Relaxed structures from a DFT study of Cl substituting for Ni at the coincidence interface of NiAl(110) with Si-terminated 3C-SiC(111)

They can include metastable forms and reference structures, such as a clean host or a free molecule. Learned potentials proposed many of the starting structures, and made any amorphous part.

A periodic cell (Al64ClNi63), relaxed in r2SCAN:
128
Lattice="11.455 0 0 0 11.455 0 0 0 11.455" pbc="T T T"
Al 4.32 1.44 1.44
Al 7.151 1.439 1.441
Al 1.454 4.306 1.442
Al 4.303 4.289 1.421
Al 7.169 4.29 1.421
Al 10.018 4.307 1.441
Al 1.453 7.137 1.441
Al 10.018 7.137 1.442
Al 4.303 7.154 1.421
Al 7.169 7.155 1.421
Al 4.32 10.005 1.442
Al 7.151 10.004 1.44
Al 1.504 1.489 1.491
Al 9.969 1.49 1.492
Al 1.504 9.956 1.493
Al 9.968 9.953 1.49
Ni 0.009 2.828 2.828
Ni 0.009 8.617 2.829
Ni 8.63 11.449 2.828
Ni 2.842 11.45 2.829
Ni 2.91 2.897 2.899
Ni 5.736 2.871 2.872
Ni 8.561 2.896 2.899
Ni 0.008 5.722 2.865
Ni 2.885 5.721 2.873
Ni 5.736 5.722 2.852
Ni 8.586 5.722 2.873
Ni 2.91 8.546 2.898
Ni 8.56 8.549 2.899
Ni 5.735 8.572 2.872
Ni 5.736 11.45 2.865
Ni 0.009 11.45 2.975
Al 1.453 1.439 4.308
Al 4.304 1.42 4.291
Al 7.168 1.42 4.291
Al 10.019 1.439 4.309
Al 1.433 4.289 4.291
Al 4.315 4.302 4.303
Al 7.156 4.302 4.303
Al 10.038 4.289 4.29
Al 4.315 7.142 4.302
Al 7.156 7.143 4.303
Al 1.433 7.155 4.29
Al 10.037 7.155 4.29
Al 1.454 10.005 4.308
Al 4.303 10.024 4.29
Al 7.168 10.024 4.29
Al 10.018 10.006 4.308
Ni 0.007 2.863 5.724
Ni 2.884 2.87 5.723
Ni 5.736 2.852 5.723
Ni 8.586 2.871 5.723
Ni 0.008 5.722 5.724
Ni 2.865 5.722 5.724
Ni 5.736 5.722 5.723
Ni 8.607 5.722 5.723
Ni 0.009 8.581 5.723
Ni 2.885 8.573 5.723
Ni 5.735 8.592 5.723
Ni 8.587 8.574 5.723
Ni 0.008 11.45 5.723
Ni 5.735 11.449 5.724
Ni 8.593 11.449 5.724
Ni 2.878 11.45 5.723
Al 1.453 1.438 7.138
Al 10.017 1.439 7.138
Al 4.315 4.301 7.144
Al 7.156 4.302 7.144
Al 4.315 7.142 7.144
Al 7.156 7.142 7.144
Al 1.452 10.005 7.138
Al 10.018 10.005 7.138
Al 4.303 1.42 7.156
Al 7.168 1.42 7.156
Al 1.434 4.289 7.156
Al 10.038 4.289 7.156
Al 1.433 7.155 7.156
Al 10.038 7.155 7.156
Al 4.303 10.024 7.156
Al 7.168 10.024 7.156
Ni 2.911 2.894 8.548
Ni 8.561 2.897 8.549
Ni 2.91 8.549 8.548
Ni 8.561 8.547 8.548
Ni 0.007 11.45 8.471
Ni 0.007 2.827 8.618
Ni 5.736 2.872 8.575
Ni 0.008 5.722 8.581
Ni 2.885 5.722 8.573
Ni 5.735 5.722 8.594
Ni 8.586 5.723 8.573
Ni 0.007 8.616 8.618
Ni 5.735 8.573 8.574
Ni 5.735 11.449 8.582
Ni 8.629 11.449 8.617
Ni 2.841 11.45 8.618
Al 4.32 1.44 10.007
Al 7.151 1.439 10.004
Al 1.503 1.491 9.957
Al 9.967 1.488 9.953
Al 1.452 4.307 10.004
Al 4.302 4.289 10.026
Al 7.169 4.29 10.026
Al 10.018 4.307 10.006
Al 1.454 7.137 10.006
Al 10.018 7.138 10.005
Al 4.302 7.154 10.025
Al 7.168 7.155 10.026
Al 1.502 9.954 9.955
Al 4.32 10.005 10.005
Al 7.151 10.005 10.006
Al 9.967 9.956 9.955
Ni 8.632 2.826 11.45
Ni 8.632 8.616 11.45
Ni 8.486 11.45 11.45
Ni 2.84 2.828 11.451
Ni 5.736 2.863 11.45
Ni 0.008 2.971 11.451
Ni 0.008 5.722 11.451
Ni 2.876 5.721 11.451
Ni 5.736 5.722 11.451
Ni 8.595 5.723 11.45
Ni 0.008 8.473 11.451
Ni 2.839 8.618 11.451
Ni 5.735 8.581 11.451
Cl 0.007 11.449 11.451
Ni 2.986 11.449 11.452
Ni 5.736 11.45 11.451

A periodic cell (Al60C56ClNi59Si56), relaxed in r2SCAN with the first 48 atoms held:
232
Lattice="0 8.0993 0 -14.3177 0 0 -0.8607 0.5559 22.5271" pbc="T T T"
Ni -14.124 4.299 0.047
Ni -2.781 4.528 0.047
Al -9.763 6.338 0.011
Al -7.002 6.496 0.005
Ni -11.021 0.296 0.065
Ni -5.818 0.423 0.099
Ni -11.247 4.211 0.06
Ni -5.642 4.622 0.052
Ni -8.423 0.362 0.175
Si -0.983 2.911 19.941
Si -4.018 3.498 19.939
Si -2.995 0.574 19.981
Si -6.059 1.154 20.046
Si -12.248 2.318 19.992
Si -7.07 4.089 19.998
Si -10.185 4.643 19.998
Si -13.252 5.197 19.985
Si -1.98 5.768 19.963
Si -5.034 6.35 19.972
Si -8.126 6.944 19.963
Si -11.228 7.547 19.997
Si -14.271 8.115 19.969
Si -9.154 1.729 20.083
C -5.705 2.917 20.533
C -12.92 6.954 20.512
C -13.958 1.771 20.632
C -2.678 2.324 20.575
C -11.867 4.051 20.627
C -14.94 4.632 20.563
C -3.672 5.217 20.558
C -6.752 5.821 20.614
C -9.829 6.373 20.64
C -1.64 7.537 20.566
C -7.776 0.564 20.729
C -10.888 1.192 20.685
C -8.787 3.513 20.653
C -4.682 8.102 20.661
Ni -14.864 0.825 22.399
Ni -3.714 1.017 22.411
Al -13.605 2.851 22.443
Al -10.721 2.905 22.385
Al -2.242 3.004 22.447
Ni -9.293 4.966 22.406
Al -13.447 6.874 22.447
Al -7.948 3.015 22.503
Al -5.167 3.062 22.468
Al -2.092 6.977 22.46
Al -5.022 7.127 22.519
Al -1.275 0.37 1.829
Al -12.688 0.322 1.895
Al -4.177 0.416 1.93
Ni -14.18 2.365 1.916
Ni -5.645 2.443 1.935
Ni -2.778 2.421 1.878
Ni -14.104 6.415 1.856
Ni -11.235 6.388 1.927
Ni -2.693 6.462 1.924
Ni -11.263 2.32 1.964
Ni -8.465 2.382 1.964
Al -12.698 4.369 1.971
Al -9.833 4.38 1.988
Al -7.044 4.435 1.991
Al -1.281 4.416 1.95
Al -4.179 4.455 1.983
Ni -8.418 6.452 2.023
Ni -5.595 6.498 2.014
Al -9.838 0.341 2.086
Al -7.037 0.394 2.101
Ni -2.697 0.344 3.873
Ni -14.16 0.377 3.864
Al -1.307 2.376 3.929
Al -1.241 6.441 3.923
Ni -5.557 0.347 3.996
Ni -11.317 0.374 3.991
Al -12.739 2.373 3.951
Al -9.846 2.383 4.031
Al -7.002 2.396 4.038
Al -4.151 2.389 3.978
Ni -14.151 4.392 3.956
Ni -11.295 4.384 3.989
Ni -8.433 4.419 4.018
Ni -5.582 4.431 3.984
Ni -2.71 4.424 3.966
Al -12.725 6.428 3.959
Al -9.882 6.418 4.032
Al -7.003 6.429 4.04
Al -4.121 6.443 3.971
Ni -8.434 0.342 4.1
Al -4.091 0.354 5.948
Al -1.266 0.352 5.899
Al -1.266 4.4 5.938
Al -6.952 0.348 6.034
Al -12.772 0.355 5.97
Al -9.897 0.353 6.03
Ni -14.189 2.394 5.957
Ni -11.342 2.376 5.983
Ni -2.698 2.394 6.019
Al -12.725 4.413 6.006
Al -9.877 4.4 6.035
Al -6.991 4.381 6.046
Al -4.145 4.382 5.981
Ni -14.167 6.406 5.997
Ni -11.345 6.449 6.036
Ni -5.53 6.419 6.005
Ni -2.671 6.404 5.971
Ni -8.402 2.342 6.091
Ni -5.537 2.356 6.075
Ni -8.426 6.426 6.054
Ni -2.651 0.266 7.911
Ni -2.67 4.42 7.921
Ni -8.396 0.313 7.99
Ni -5.451 0.307 7.994
Ni -14.225 0.416 7.952
Ni -11.349 0.411 8.017
Al -12.799 2.403 7.987
Al -9.905 2.397 7.982
Al -1.328 2.371 8.034
Ni -14.215 4.379 7.971
Al -9.903 6.428 7.998
Al -6.916 6.399 8.015
Al -4.063 6.384 7.984
Al -1.225 6.423 8.039
Al -4.066 2.339 8.103
Al -6.972 2.36 8.134
Ni -5.52 4.349 8.066
Ni -11.308 4.391 8.124
Ni -8.445 4.452 8.091
Al -12.79 6.45 8.057
Al -9.928 8.133 9.931
Al -6.796 0.284 9.997
Al -4.005 0.286 9.993
Al -12.871 0.414 9.976
Al -1.311 0.369 9.993
Ni -11.58 2.396 10.047
Ni -14.304 2.451 10.048
Al -4.053 4.344 9.996
Al -1.327 4.368 9.992
Al -12.838 4.454 9.999
Ni -2.604 6.329 10.047
Ni -5.368 6.376 9.992
Ni -8.225 6.549 10.013
Al -6.943 4.424 10.071
Al -9.917 4.743 10.076
Ni -5.432 2.264 10.196
Ni -11.576 6.579 10.172
Ni -14.231 6.501 10.316
Cl -9.302 2.069 10.689
Ni -2.733 2.295 10.849
Si -12.237 2.297 12.344
Si -2.062 5.792 12.326
Si -5.137 6.342 12.313
Si -6.097 1.184 12.403
Si -0.947 2.86 12.373
Si -13.294 5.241 12.419
Si -8.18 6.885 12.357
Si -11.216 7.424 12.421
Si -14.282 7.998 12.415
Si -3.039 0.545 12.474
Si -4.103 3.433 12.48
Si -7.138 4.035 12.495
Si -10.2 4.618 12.505
Si -9.185 1.725 12.808
C -13.928 1.682 13.014
C -0.679 4.619 13.016
C -3.75 5.2 13.018
C -4.758 8.082 13.031
C -7.802 0.553 13.071
C -10.896 1.114 13.089
C -2.683 2.303 13.052
C -5.777 2.882 13.133
C -11.924 4.036 13.057
C -6.802 5.789 13.087
C -9.844 6.348 13.131
C -12.909 6.929 13.131
C -1.68 7.497 13.065
C -8.831 3.471 13.195
Si -13.944 1.713 14.929
Si -0.663 4.615 14.921
Si -3.73 5.199 14.923
Si -4.741 8.084 14.937
Si -7.792 0.558 14.995
Si -10.9 1.135 14.998
Si -2.691 2.305 14.955
Si -5.765 2.88 15.006
Si -11.91 4.038 14.958
Si -6.785 5.784 14.962
Si -9.846 6.358 14.993
Si -12.916 6.924 14.992
Si -1.673 7.501 14.951
Si -8.825 3.482 15.058
C -2.357 4.05 15.543
C -12.586 0.572 15.6
C -1.329 1.15 15.553
C -4.39 1.722 15.576
C -7.462 2.302 15.638
C -10.542 2.884 15.616
C -13.611 3.458 15.552
C -5.419 4.632 15.582
C -8.476 5.222 15.629
C -11.546 5.775 15.603
C -14.623 6.351 15.57
C -3.376 6.936 15.556
C -6.43 7.519 15.591
C -9.505 8.106 15.61
Si -1.329 1.156 17.448
Si -13.604 3.472 17.449
Si -2.346 4.057 17.436
Si -12.582 0.579 17.483
Si -4.388 1.728 17.474
Si -7.451 2.307 17.529
Si -10.531 2.889 17.512
Si -5.407 4.633 17.467
Si -8.471 5.209 17.5
Si -11.548 5.777 17.487
Si -14.616 6.358 17.463
Si -3.363 6.942 17.453
Si -6.422 7.527 17.481
Si -9.502 8.111 17.5
C -3.023 0.582 18.081
C -6.087 1.15 18.132
C -12.24 2.32 18.107
C -0.985 2.899 18.053
C -4.035 3.479 18.051
C -7.105 4.063 18.107
C -10.172 4.633 18.115
C -13.245 5.2 18.077
C -1.996 5.793 18.061
C -5.06 6.379 18.084
C -8.129 6.961 18.101
C -11.197 7.532 18.107
C -14.282 8.116 18.075
C -9.159 1.741 18.167

A periodic cell (Al60C56ClNi59Si56), relaxed in r2SCAN with the first 48 atoms held:
232
Lattice="0 8.0993 0 -14.3177 0 0 -0.8607 0.5559 22.5271" pbc="T T T"
Ni -14.124 4.299 0.047
Ni -2.781 4.528 0.047
Al -9.763 6.338 0.011
Al -7.002 6.496 0.005
Ni -11.021 0.296 0.065
Ni -5.818 0.423 0.099
Ni -11.247 4.211 0.06
Ni -5.642 4.622 0.052
Ni -8.423 0.362 0.175
Si -0.983 2.911 19.941
Si -4.018 3.498 19.939
Si -2.995 0.574 19.981
Si -6.059 1.154 20.046
Si -12.248 2.318 19.992
Si -7.07 4.089 19.998
Si -10.185 4.643 19.998
Si -13.252 5.197 19.985
Si -1.98 5.768 19.963
Si -5.034 6.35 19.972
Si -8.126 6.944 19.963
Si -11.228 7.547 19.997
Si -14.271 8.115 19.969
Si -9.154 1.729 20.083
C -5.705 2.917 20.533
C -12.92 6.954 20.512
C -13.958 1.771 20.632
C -2.678 2.324 20.575
C -11.867 4.051 20.627
C -14.94 4.632 20.563
C -3.672 5.217 20.558
C -6.752 5.821 20.614
C -9.829 6.373 20.64
C -1.64 7.537 20.566
C -7.776 0.564 20.729
C -10.888 1.192 20.685
C -8.787 3.513 20.653
C -4.682 8.102 20.661
Ni -14.864 0.825 22.399
Ni -3.714 1.017 22.411
Al -13.605 2.851 22.443
Al -10.721 2.905 22.385
Al -2.242 3.004 22.447
Ni -9.293 4.966 22.406
Al -13.447 6.874 22.447
Al -7.948 3.015 22.503
Al -5.167 3.062 22.468
Al -2.092 6.977 22.46
Al -5.022 7.127 22.519
Al -1.292 0.368 1.831
Al -12.699 0.319 1.896
Al -4.192 0.413 1.934
Ni -14.192 2.36 1.914
Ni -5.657 2.441 1.934
Ni -2.789 2.419 1.877
Al -1.294 4.413 1.949
Ni -14.113 6.412 1.859
Ni -11.245 6.387 1.928
Ni -2.708 6.459 1.929
Ni -11.276 2.318 1.963
Ni -8.475 2.373 1.965
Al -12.707 4.367 1.969
Al -9.844 4.376 1.986
Al -7.058 4.432 1.99
Al -4.191 4.453 1.982
Ni -8.428 6.443 2.026
Ni -5.614 6.493 2.023
Al -9.848 0.335 2.087
Al -7.048 0.388 2.106
Ni -2.728 0.337 3.884
Ni -14.187 0.373 3.861
Al -1.334 2.37 3.928
Ni -14.175 4.387 3.947
Al -1.264 6.437 3.924
Ni -5.585 0.336 4.01
Ni -11.338 0.367 3.986
Al -12.762 2.368 3.952
Al -9.884 2.381 4.022
Al -7.022 2.393 4.034
Al -4.176 2.383 3.978
Ni -11.316 4.382 3.979
Ni -8.462 4.4 4.016
Ni -5.608 4.429 3.983
Ni -2.738 4.42 3.965
Al -12.743 6.424 3.961
Al -9.899 6.415 4.047
Al -4.151 6.439 3.979
Ni -8.459 0.361 4.108
Al -7.046 6.427 4.064
Al -1.306 0.346 5.905
Al -1.301 4.389 5.933
Al -12.809 0.344 5.956
Al -9.94 0.35 6.029
Al -4.139 0.342 5.975
Ni -14.227 2.382 5.954
Ni -11.368 2.373 5.996
Ni -2.742 2.385 6.022
Al -12.767 4.407 5.983
Al -9.915 4.406 6.042
Al -7.032 4.387 6.044
Al -4.181 4.378 5.986
Ni -14.2 6.403 5.992
Ni -5.568 6.413 6.018
Ni -2.699 6.395 5.966
Al -6.997 0.346 6.051
Ni -8.468 2.371 6.066
Ni -5.572 2.353 6.063
Ni -11.373 6.435 6.059
Ni -8.492 6.446 6.115
Ni -2.694 0.245 7.93
Ni -2.706 4.418 7.926
Ni -14.263 0.399 7.952
Ni -11.414 0.376 7.992
Ni -8.483 0.377 7.99
Al -12.857 2.387 7.968
Al -9.982 2.376 8.027
Al -1.376 2.356 8.036
Ni -14.256 4.37 7.956
Al -7.007 6.378 8.027
Al -4.094 6.376 7.987
Al -1.253 6.413 8.028
Ni -5.535 0.25 8.056
Al -6.998 2.349 8.068
Al -4.118 2.318 8.089
Ni -8.485 4.323 8.096
Ni -11.408 4.408 8.063
Ni -5.573 4.38 8.084
Al -12.832 6.442 8.07
Al -9.949 6.417 8.101
Al -1.328 0.341 9.999
Al -12.893 0.389 9.976
Al -10.105 0.415 10.013
Al -6.912 0.533 9.979
Ni -8.656 2.232 10.044
Ni -14.346 2.43 10.038
Ni -11.604 2.389 9.991
Al -6.967 4.209 10.048
Al -10.019 4.346 10.038
Al -4.061 4.335 9.993
Al -12.874 4.44 9.988
Al -1.339 4.36 9.991
Ni -5.369 6.335 10.006
Ni -2.585 6.32 10.05
Al -4.042 8.343 10.021
Ni -11.471 6.561 10.147
Ni -5.332 2.252 10.216
Ni -14.199 6.483 10.324
Cl -8.12 6.768 10.692
Ni -2.696 2.276 10.84
Si -12.172 2.296 12.302
Si -2.026 5.788 12.326
Si -5.081 6.344 12.336
Si -6.048 1.167 12.427
Si -9.121 1.745 12.367
Si -0.915 2.856 12.364
Si -13.264 5.241 12.41
Si -11.171 7.449 12.403
Si -14.24 7.999 12.412
Si -2.998 0.541 12.479
Si -4.074 3.427 12.468
Si -7.132 4.052 12.495
Si -10.162 4.623 12.478
Si -8.118 6.921 12.81
C -10.826 1.132 13.02
C -13.884 1.687 12.992
C -2.653 2.303 13.049
C -11.888 4.043 13.038
C -0.648 4.615 13.012
C -3.715 5.191 13.026
C -7.763 0.591 13.104
C -5.76 2.891 13.117
C -8.811 3.455 13.127
C -12.863 6.927 13.118
C -1.639 7.493 13.065
C -4.709 8.079 13.054
C -6.741 5.778 13.164
C -9.822 6.349 13.17
Si -10.847 1.147 14.931
Si -13.909 1.713 14.911
Si -11.884 4.033 14.942
Si -0.635 4.614 14.917
Si -3.698 5.196 14.931
Si -7.775 0.595 15.01
Si -2.665 2.304 14.951
Si -5.745 2.883 15.001
Si -8.814 3.458 15
Si -6.74 5.77 15.03
Si -9.843 6.351 15.038
Si -12.887 6.929 14.982
Si -1.644 7.5 14.951
Si -4.713 8.083 14.953
C -1.3 1.151 15.546
C -13.585 3.457 15.543
C -2.329 4.048 15.545
C -12.544 0.578 15.572
C -4.369 1.726 15.575
C -7.442 2.319 15.638
C -10.517 2.882 15.595
C -5.381 4.623 15.604
C -8.459 5.203 15.624
C -11.535 5.769 15.611
C -14.596 6.351 15.565
C -3.348 6.934 15.562
C -6.41 7.528 15.606
C -9.483 8.111 15.609
Si -1.311 1.156 17.442
Si -13.587 3.47 17.444
Si -2.328 4.056 17.437
Si -12.561 0.581 17.465
Si -4.374 1.73 17.475
Si -7.441 2.314 17.529
Si -10.517 2.887 17.497
Si -5.386 4.628 17.483
Si -8.462 5.2 17.5
Si -11.54 5.774 17.493
Si -14.599 6.358 17.46
Si -3.346 6.941 17.457
Si -6.41 7.531 17.49
Si -9.492 8.115 17.498
C -3.01 0.583 18.079
C -6.076 1.155 18.133
C -12.225 2.319 18.101
C -0.97 2.898 18.052
C -4.018 3.477 18.056
C -7.092 4.064 18.111
C -10.163 4.63 18.113
C -13.235 5.198 18.078
C -1.981 5.793 18.061
C -5.047 6.38 18.087
C -8.121 6.958 18.098
C -11.186 7.531 18.105
C -14.265 8.117 18.068
C -9.148 1.743 18.165

A periodic cell (Al60C56ClNi59Si56), relaxed in r2SCAN with the first 48 atoms held:
232
Lattice="0 8.0993 0 -14.3177 0 0 -0.8607 0.5559 22.5271" pbc="T T T"
Ni -14.124 4.299 0.047
Ni -2.781 4.528 0.047
Al -9.763 6.338 0.011
Al -7.002 6.496 0.005
Ni -11.021 0.296 0.065
Ni -5.818 0.423 0.099
Ni -11.247 4.211 0.06
Ni -5.642 4.622 0.052
Ni -8.423 0.362 0.175
Si -0.983 2.911 19.941
Si -4.018 3.498 19.939
Si -2.995 0.574 19.981
Si -6.059 1.154 20.046
Si -12.248 2.318 19.992
Si -7.07 4.089 19.998
Si -10.185 4.643 19.998
Si -13.252 5.197 19.985
Si -1.98 5.768 19.963
Si -5.034 6.35 19.972
Si -8.126 6.944 19.963
Si -11.228 7.547 19.997
Si -14.271 8.115 19.969
Si -9.154 1.729 20.083
C -5.705 2.917 20.533
C -12.92 6.954 20.512
C -13.958 1.771 20.632
C -2.678 2.324 20.575
C -11.867 4.051 20.627
C -14.94 4.632 20.563
C -3.672 5.217 20.558
C -6.752 5.821 20.614
C -9.829 6.373 20.64
C -1.64 7.537 20.566
C -7.776 0.564 20.729
C -10.888 1.192 20.685
C -8.787 3.513 20.653
C -4.682 8.102 20.661
Ni -14.864 0.825 22.399
Ni -3.714 1.017 22.411
Al -13.605 2.851 22.443
Al -10.721 2.905 22.385
Al -2.242 3.004 22.447
Ni -9.293 4.966 22.406
Al -13.447 6.874 22.447
Al -7.948 3.015 22.503
Al -5.167 3.062 22.468
Al -2.092 6.977 22.46
Al -5.022 7.127 22.519
Al -1.278 0.382 1.827
Al -12.688 0.336 1.9
Al -4.181 0.429 1.929
Ni -14.177 2.376 1.916
Ni -2.78 2.432 1.875
Ni -5.648 2.46 1.932
Al -1.284 4.431 1.949
Ni -14.102 6.426 1.859
Ni -11.237 6.405 1.922
Ni -2.698 6.475 1.925
Ni -11.266 2.332 1.96
Ni -8.468 2.393 1.964
Al -12.694 4.384 1.974
Al -9.838 4.394 1.985
Al -7.048 4.45 1.985
Al -4.18 4.471 1.983
Ni -8.419 6.466 2.022
Ni -5.6 6.51 2.014
Al -9.842 0.358 2.083
Al -7.036 0.412 2.096
Ni -14.166 0.417 3.862
Ni -2.706 0.378 3.873
Al -1.318 2.412 3.92
Al -1.247 6.477 3.924
Ni -11.308 0.395 4.002
Ni -5.568 0.379 3.996
Al -12.721 2.409 3.959
Al -9.855 2.421 4.029
Al -7.008 2.432 4.036
Al -4.164 2.424 3.969
Ni -14.158 4.421 3.951
Ni -11.286 4.431 3.994
Ni -8.437 4.449 4.003
Ni -5.595 4.468 3.979
Ni -2.714 4.461 3.968
Al -12.728 6.463 3.959
Al -9.871 6.453 4.025
Al -7.013 6.465 4.041
Al -4.131 6.479 3.972
Ni -8.435 0.392 4.083
Al -12.772 0.414 5.947
Al -4.114 0.404 5.947
Al -1.285 0.409 5.899
Ni -14.204 2.448 5.922
Al -1.271 4.459 5.949
Al -9.872 0.412 6.032
Al -6.963 0.411 6.033
Ni -11.287 2.427 6.029
Ni -2.739 2.454 5.999
Al -7.007 4.435 6.043
Al -4.157 4.445 5.969
Al -12.735 4.469 5.977
Al -9.864 4.458 6.044
Ni -14.187 6.477 5.995
Ni -11.305 6.501 6.033
Ni -5.557 6.471 6.01
Ni -2.688 6.462 5.974
Ni -8.423 2.407 6.093
Ni -5.546 2.418 6.069
Ni -8.427 6.497 6.056
Ni -2.69 0.335 7.91
Ni -14.223 0.525 7.937
Al -12.777 2.476 7.912
Ni -2.706 4.491 7.921
Ni -11.336 0.437 7.968
Ni -8.383 0.422 8.008
Ni -5.481 0.359 8.002
Al -1.361 2.446 7.971
Ni -14.195 4.43 8.005
Ni -5.517 4.438 8.037
Al -12.778 6.537 7.97
Al -6.953 6.462 8.031
Al -4.091 6.457 7.995
Al -1.241 6.493 8.042
Al -6.947 2.428 8.123
Al -4.101 2.4 8.12
Al -9.901 2.464 8.114
Ni -8.444 4.449 8.101
Ni -11.348 4.549 8.053
Al -9.858 6.517 8.058
Al -12.897 0.27 9.873
Al -12.848 4.775 9.95
Al -9.753 0.414 10.012
Al -6.903 0.376 10.022
Al -4.081 0.359 10.009
Al -1.374 0.452 9.959
Ni -14.423 2.509 9.967
Al -4.103 4.406 10.003
Al -1.378 4.44 9.976
Al -6.97 4.487 10.043
Ni -5.429 6.442 10.008
Ni -8.31 6.573 10.017
Ni -8.437 2.384 10.119
Al -9.855 4.579 10.062
Ni -2.666 6.397 10.061
Ni -11.275 6.731 10.074
Ni -5.508 2.337 10.285
Ni -14.371 6.608 10.381
Cl -12.208 2.376 10.674
Ni -2.767 2.341 10.854
Si -2.058 5.79 12.332
Si -5.13 6.335 12.318
Si -8.172 6.872 12.348
Si -6.093 1.151 12.429
Si -9.13 1.726 12.383
Si -0.964 2.852 12.377
Si -13.297 5.199 12.445
Si -11.21 7.417 12.386
Si -14.276 7.965 12.422
Si -3.037 0.537 12.471
Si -4.107 3.429 12.483
Si -7.154 4 12.491
Si -10.183 4.58 12.493
Si -12.23 2.259 12.798
C -7.802 0.534 13.041
C -0.681 4.601 13.03
C -3.747 5.192 13.023
C -4.745 8.067 13.043
C -10.843 1.095 13.077
C -13.953 1.659 13.072
C -2.687 2.293 13.061
C -5.782 2.864 13.126
C -8.832 3.429 13.143
C -11.91 4.029 13.136
C -6.796 5.761 13.067
C -9.847 6.326 13.109
C -12.894 6.898 13.123
C -1.677 7.494 13.078
Si -7.796 0.549 14.947
Si -0.663 4.606 14.934
Si -3.731 5.19 14.928
Si -4.741 8.071 14.942
Si -10.843 1.112 14.991
Si -13.966 1.692 14.987
Si -2.699 2.298 14.962
Si -5.77 2.867 15.004
Si -8.822 3.439 15.01
Si -11.894 4.046 15.023
Si -6.785 5.766 14.95
Si -9.837 6.339 14.978
Si -12.905 6.913 14.988
Si -1.676 7.49 14.961
C -2.357 4.041 15.55
C -12.567 0.563 15.592
C -1.343 1.137 15.576
C -4.393 1.712 15.578
C -7.462 2.282 15.623
C -10.528 2.866 15.622
C -13.61 3.449 15.572
C -5.419 4.619 15.579
C -8.476 5.191 15.604
C -11.536 5.778 15.622
C -14.617 6.344 15.571
C -3.375 6.924 15.564
C -6.433 7.506 15.577
C -9.486 8.081 15.607
Si -2.348 4.052 17.441
Si -12.572 0.572 17.482
Si -1.335 1.149 17.463
Si -4.392 1.722 17.476
Si -7.452 2.297 17.517
Si -10.52 2.878 17.515
Si -13.603 3.467 17.466
Si -5.408 4.625 17.465
Si -8.47 5.194 17.484
Si -11.541 5.777 17.499
Si -14.613 6.354 17.465
Si -3.364 6.934 17.458
Si -6.424 7.518 17.469
Si -9.492 8.099 17.496
C -3.027 0.576 18.086
C -6.088 1.142 18.128
C -12.236 2.314 18.107
C -0.986 2.894 18.059
C -4.036 3.474 18.052
C -7.106 4.053 18.102
C -10.168 4.626 18.114
C -13.242 5.198 18.081
C -1.994 5.789 18.062
C -5.062 6.372 18.082
C -8.126 6.947 18.096
C -11.19 7.529 18.11
C -14.278 8.113 18.074
C -9.154 1.73 18.167
